Relaxed structures from a DFT study of these cases:
- a parallel bilayer of MoS2 in AbA BcB stacking; at +4% biaxial strain, sites lettered from the bottom, anions in capitals
- a parallel bilayer of MoS2 midway between AbA BcB and AbA CaC stacking; at +4% biaxial strain, sites lettered from the bottom, anions in capitals
- a parallel bilayer of MoS2 in AbA AbA stacking; at +4% biaxial strain, sites lettered from the bottom, anions in capitals
- a parallel bilayer of MoS2 sliding from AbA BcB to AbA CaC stacking; at +4% biaxial strain, sites lettered from the bottom, anions in capitals
- a parallel bilayer of MoS2 with its upper layer shifted 1/6 of the cell's long diagonal from AbA AbA stacking; at +4% biaxial strain, sites lettered from the bottom, anions in capitals
- a parallel bilayer of MoS2 with its upper layer shifted 5/12 of the cell's long diagonal from AbA AbA stacking; at +4% biaxial strain, sites lettered from the bottom, anions in capitals

They can include metastable forms, forms that only their symmetry keeps from distorting, and reference structures, such as a clean host or a free molecule. Many lattices were held, and may come from another functional.

A free-standing sheet (2 Mo and 4 S atoms), relaxed in r2SCAN+rVV10:
6
Lattice="2.8562 -1.649 0 2.8562 1.649 0 0 0 24" pbc="T T F"
S 0 0 7.103
Mo 1.904 0 8.623
S 0 0 10.144
S 0 0 13.856
Mo 1.904 0 15.377
S 0 0 16.897

A free-standing sheet (2 Mo and 4 S atoms), relaxed in r2SCAN+rVV10 with the layers' lateral shift held:
6
Lattice="2.8562 -1.649 0 2.8562 1.649 0 0 0 24" pbc="T T F"
S 0.003 0 7.241
Mo 1.905 0 8.761
S 5.709 0 10.282
S 0.956 0 13.718
Mo 2.856 0 15.239
S 0.949 0 16.759

A free-standing sheet (2 Mo and 4 S atoms), relaxed in r2SCAN+rVV10:
6
Lattice="2.8562 -1.649 0 2.8562 1.649 0 0 0 24" pbc="T T F"
S 0 0 7.436
Mo 1.904 0 8.956
S 0 0 10.476
S 1.904 0 13.524
Mo 3.808 0 15.043
S 1.904 0 16.564

A free-standing sheet (2 Mo and 4 S atoms), relaxed in r2SCAN+rVV10 with the layers' lateral shift held:
6
Lattice="2.8562 -1.649 0 2.8562 1.649 0 0 0 24" pbc="T T F"
S 5.711 0 7.403
Mo 1.904 0 8.923
S 0.002 0 10.443
S 2.379 0 13.557
Mo 4.285 0 15.076
S 2.381 0 16.597

A free-standing sheet (2 Mo and 4 S atoms), relaxed in r2SCAN+rVV10 with the layers' lateral shift held:
6
Lattice="2.8562 -1.649 0 2.8562 1.649 0 0 0 24" pbc="T T F"
S 0 0 7.379
Mo 1.904 0 8.899
S 0 0 10.419
S 2.856 0 13.581
Mo 4.761 0 15.101
S 2.856 0 16.621

A free-standing sheet (1 Mo and 2 S atoms), relaxed in r2SCAN+rVV10:
3
Lattice="2.8562 -1.649 0 2.8562 1.649 0 0 0 24" pbc="T T F"
S 0 0 10.48
Mo 1.904 0 12
S 0 0 13.52

A free-standing sheet (1 Mo and 2 S atoms), relaxed in r2SCAN+rVV10:
3
Lattice="2.8362 -1.649 0 2.8362 1.649 0 0 0 18" pbc="T T F"
S -0.001 0 7.477
Mo 1.892 0 9
S -0.001 0 10.523

A free-standing sheet (1 Mo and 2 S atoms), relaxed in r2SCAN+rVV10:
3
Lattice="2.8762 -1.649 0 2.8762 1.649 0 0 0 18" pbc="T T F"
S 0 0 7.483
Mo 1.916 0 9
S 0 0 10.517

A free-standing sheet (2 Mo and 4 S atoms), relaxed in rev-vdW-DF2:
6
Lattice="2.849 -1.6448 0 2.849 1.6448 0 0 0 24" pbc="T T F"
S 0 0 7.12
Mo 1.899 0 8.651
S 0 0 10.183
S 0 0 13.817
Mo 1.899 0 15.349
S 0 0 16.88

A free-standing sheet (2 Mo and 4 S atoms), relaxed in rev-vdW-DF2 with the layers' lateral shift held:
6
Lattice="2.849 -1.6448 0 2.849 1.6448 0 0 0 24" pbc="T T F"
S 0.003 0 7.256
Mo 1.9 0 8.787
S 5.694 0 10.319
S 0.953 0 13.681
Mo 2.848 0 15.213
S 0.947 0 16.744

A free-standing sheet (2 Mo and 4 S atoms), relaxed in rev-vdW-DF2:
6
Lattice="2.849 -1.6448 0 2.849 1.6448 0 0 0 24" pbc="T T F"
S 0 0 7.459
Mo 1.899 0 8.989
S 0 0 10.522
S 1.899 0 13.479
Mo 3.799 0 15.01
S 1.899 0 16.542

A free-standing sheet (2 Mo and 4 S atoms), relaxed in rev-vdW-DF2 with the layers' lateral shift held:
6
Lattice="2.849 -1.6448 0 2.849 1.6448 0 0 0 24" pbc="T T F"
S 5.696 0 7.424
Mo 1.899 0 8.955
S 0.002 0 10.487
S 2.372 0 13.513
Mo 4.274 0 15.045
S 2.375 0 16.576

A free-standing sheet (2 Mo and 4 S atoms), relaxed in rev-vdW-DF2 with the layers' lateral shift held:
6
Lattice="2.849 -1.6448 0 2.849 1.6448 0 0 0 24" pbc="T T F"
S 0 0 7.399
Mo 1.899 0 8.93
S 0 0 10.461
S 2.849 0 13.539
Mo 4.748 0 15.07
S 2.849 0 16.601

A free-standing sheet (1 Mo and 2 S atoms), relaxed in rev-vdW-DF2:
3
Lattice="2.849 -1.6448 0 2.849 1.6448 0 0 0 24" pbc="T T F"
S 0 0 10.469
Mo 1.899 0 12
S 0 0 13.531

A free-standing sheet (1 Mo and 2 S atoms), relaxed in rev-vdW-DF2:
3
Lattice="2.829 -1.6448 0 2.829 1.6448 0 0 0 18" pbc="T T F"
S 5.657 0 7.466
Mo 1.887 0 9
S 5.657 0 10.534

A free-standing sheet (1 Mo and 2 S atoms), relaxed in rev-vdW-DF2:
3
Lattice="2.8689 -1.6448 0 2.8689 1.6448 0 0 0 18" pbc="T T F"
S 0.001 0 7.472
Mo 1.911 0 9
S 0.001 0 10.528

A free-standing sheet (2 Mo and 4 S atoms), relaxed in optB86b-vdW:
6
Lattice="2.8471 -1.6438 0 2.8471 1.6438 0 0 0 24" pbc="T T F"
S 0 0 7.117
Mo 1.898 0 8.648
S 0 0 10.181
S 0 0 13.819
Mo 1.898 0 15.352
S 0 0 16.883

A free-standing sheet (2 Mo and 4 S atoms), relaxed in optB86b-vdW with the layers' lateral shift held:
6
Lattice="2.8471 -1.6438 0 2.8471 1.6438 0 0 0 24" pbc="T T F"
S 0.003 0 7.25
Mo 1.899 0 8.781
S 5.69 0 10.314
S 0.953 0 13.687
Mo 2.847 0 15.219
S 0.946 0 16.75

A free-standing sheet (2 Mo and 4 S atoms), relaxed in optB86b-vdW:
6
Lattice="2.8471 -1.6438 0 2.8471 1.6438 0 0 0 24" pbc="T T F"
S 0 0 7.449
Mo 1.898 0 8.98
S 0 0 10.513
S 1.898 0 13.487
Mo 3.796 0 15.019
S 1.898 0 16.551

A free-standing sheet (2 Mo and 4 S atoms), relaxed in optB86b-vdW with the layers' lateral shift held:
6
Lattice="2.8471 -1.6438 0 2.8471 1.6438 0 0 0 24" pbc="T T F"
S 5.692 0 7.416
Mo 1.898 0 8.947
S 0.002 0 10.479
S 2.371 0 13.521
Mo 4.271 0 15.053
S 2.374 0 16.584

A free-standing sheet (2 Mo and 4 S atoms), relaxed in optB86b-vdW with the layers' lateral shift held:
6
Lattice="2.8471 -1.6438 0 2.8471 1.6438 0 0 0 24" pbc="T T F"
S 0 0 7.389
Mo 1.898 0 8.921
S 0 0 10.453
S 2.847 0 13.547
Mo 4.745 0 15.079
S 2.847 0 16.611

A free-standing sheet (1 Mo and 2 S atoms), relaxed in optB86b-vdW:
3
Lattice="2.8471 -1.6438 0 2.8471 1.6438 0 0 0 24" pbc="T T F"
S 0 0 10.469
Mo 1.898 0 12
S 0 0 13.531

A free-standing sheet (1 Mo and 2 S atoms), relaxed in optB86b-vdW:
3
Lattice="2.8271 -1.6438 0 2.8271 1.6438 0 0 0 18" pbc="T T F"
S 5.654 0 7.465
Mo 1.886 0 9
S 5.654 0 10.535

A free-standing sheet (1 Mo and 2 S atoms), relaxed in optB86b-vdW:
3
Lattice="2.867 -1.6438 0 2.867 1.6438 0 0 0 18" pbc="T T F"
S 0.001 0 7.472
Mo 1.91 0 9
S 0.001 0 10.528

A free-standing sheet (2 Mo and 4 S atoms), relaxed in LDA:
6
Lattice="2.8104 -1.6226 0 2.8104 1.6226 0 0 0 24" pbc="T T F"
S 0 0 7.149
Mo 1.874 0 8.664
S 0 0 10.18
S 0 0 13.82
Mo 1.874 0 15.336
S 0 0 16.851

A free-standing sheet (2 Mo and 4 S atoms), relaxed in LDA with the layers' lateral shift held:
6
Lattice="2.8104 -1.6226 0 2.8104 1.6226 0 0 0 24" pbc="T T F"
S 0.003 0 7.308
Mo 1.874 0 8.823
S 5.618 0 10.339
S 0.94 0 13.661
Mo 2.81 0 15.177
S 0.934 0 16.692

A free-standing sheet (2 Mo and 4 S atoms), relaxed in LDA:
6
Lattice="2.8104 -1.6226 0 2.8104 1.6226 0 0 0 24" pbc="T T F"
S 0 0 7.561
Mo 1.874 0 9.075
S 0 0 10.593
S 1.874 0 13.408
Mo 3.747 0 14.924
S 1.874 0 16.439

A free-standing sheet (2 Mo and 4 S atoms), relaxed in LDA with the layers' lateral shift held:
6
Lattice="2.8104 -1.6226 0 2.8104 1.6226 0 0 0 24" pbc="T T F"
S 5.619 0 7.52
Mo 1.873 0 9.035
S 0.002 0 10.552
S 2.34 0 13.448
Mo 4.216 0 14.965
S 2.343 0 16.48

A free-standing sheet (2 Mo and 4 S atoms), relaxed in LDA with the layers' lateral shift held:
6
Lattice="2.8104 -1.6226 0 2.8104 1.6226 0 0 0 24" pbc="T T F"
S 0 0 7.488
Mo 1.874 0 9.003
S 0 0 10.519
S 2.811 0 13.481
Mo 4.684 0 14.997
S 2.81 0 16.512

A free-standing sheet (1 Mo and 2 S atoms), relaxed in LDA:
3
Lattice="2.8104 -1.6226 0 2.8104 1.6226 0 0 0 24" pbc="T T F"
S 0 0 10.485
Mo 1.874 0 12
S 0 0 13.515

A free-standing sheet (1 Mo and 2 S atoms), relaxed in LDA:
3
Lattice="2.7908 -1.6226 0 2.7908 1.6226 0 0 0 18" pbc="T T F"
S 5.581 0 7.481
Mo 1.862 0 9
S 5.581 0 10.519

A free-standing sheet (1 Mo and 2 S atoms), relaxed in LDA:
3
Lattice="2.8301 -1.6226 0 2.8301 1.6226 0 0 0 18" pbc="T T F"
S 0.001 0 7.489
Mo 1.885 0 9
S 0.001 0 10.511

A free-standing sheet (2 Mo and 4 S atoms), relaxed in r2SCAN+rVV10 with the layers' lateral shift held:
6
Lattice="2.8562 -1.649 0 2.8562 1.649 0 0 0 24" pbc="T T F"
S 2.856 1.645 7.322
Mo 1.904 -0.001 8.842
S 2.856 -1.645 10.362
S 2.856 0.408 13.638
Mo 4.76 0.413 15.158
S 2.856 0.416 16.678
